Relaxed structures from a DFT study of these cases:
- solid Ru(C5H5)(CO)2Cl; molecular crystal, 4 formula units per primitive cell
- gaseous Ru(C5H5)(CO)2Cl; 4 formula units per primitive cell

They can include metastable forms, forms that only their symmetry keeps from distorting, and reference structures, such as a clean host or a free molecule. Many lattices were held, and may come from another functional.

The crystal (Ru(C5H5)(CO)2Cl), relaxed in rev-vdW-DF2 with the lattice free:
{"group": "P2_1/c", "cell": {"a": 6.544, "b": 10.431, "c": 12.049, "beta": 98.25}, "sites": [["C", "4e", 0.1615, 0.7101, 0.4672], ["C", "4e", 0.2023, 0.6298, 0.5643], ["C", "4e", 0.2054, 0.6592, 0.0026], ["C", "4e", 0.223, 0.1284, 0.8689], ["C", "4e", 0.2679, 0.7098, 0.6598], ["C", "4e", 0.2703, 0.1942, 0.5313], ["C", "4e", 0.2704, 0.6609, 0.1203], ["Cl", "4e", 0.1738, 0.0901, 0.2862], ["H", "4e", 0.1081, 0.678, 0.3818], ["H", "4e", 0.1876, 0.5259, 0.5666], ["H", "4e", 0.1925, 0.5756, 0.9476], ["H", "4e", 0.3086, 0.5771, 0.173], ["H", "4e", 0.3142, 0.6766, 0.7451], ["O", "4e", 0.3218, 0.0431, 0.8439], ["O", "4e", 0.3912, 0.1654, 0.6077], ["Ru", "4e", 0.0597, 0.2414, 0.4168]]}

A free molecule (7 C, 1 Cl, 5 H, 2 O and 1 Ru atoms), relaxed in rev-vdW-DF2:
16
pbc="F F F"
H -1.812 -1.589 1.04
H 0.852 -2.151 0.906
H -2.071 1.084 1.262
H 2.207 0.177 1.128
H 0.385 2.186 1.401
O -0.186 -2.147 -2.75
O 1.988 1.591 -2.392
Cl -1.869 1.263 -1.833
C -0.155 -1.257 -2.005
C 1.174 1.027 -1.786
C -0.999 -0.871 1.093
C 0.409 -1.164 1.012
C -1.131 0.538 1.25
C 1.125 0.067 1.13
C 0.164 1.129 1.284
Ru -0.08 0.118 -0.74

A free molecule (7 C, 1 Cl, 5 H, 2 O and 1 Ru atoms), relaxed in rev-vdW-DF2:
16
pbc="F F F"
H -0.52 -1.073 2.351
H -0.66 1.61 1.98
H -1.163 -2.272 0.018
H -1.389 2.062 -0.58
H -1.689 -0.338 -1.81
O 2.086 2.026 -1.943
O 2.309 -2.253 -1.353
Cl 2.421 0.343 1.573
C 1.603 1.246 -1.231
C 1.739 -1.362 -0.871
C -0.81 -0.574 1.43
C -0.885 0.854 1.233
C -1.14 -1.201 0.201
C -1.259 1.088 -0.115
C -1.39 -0.18 -0.777
Ru 0.749 0.024 -0.107
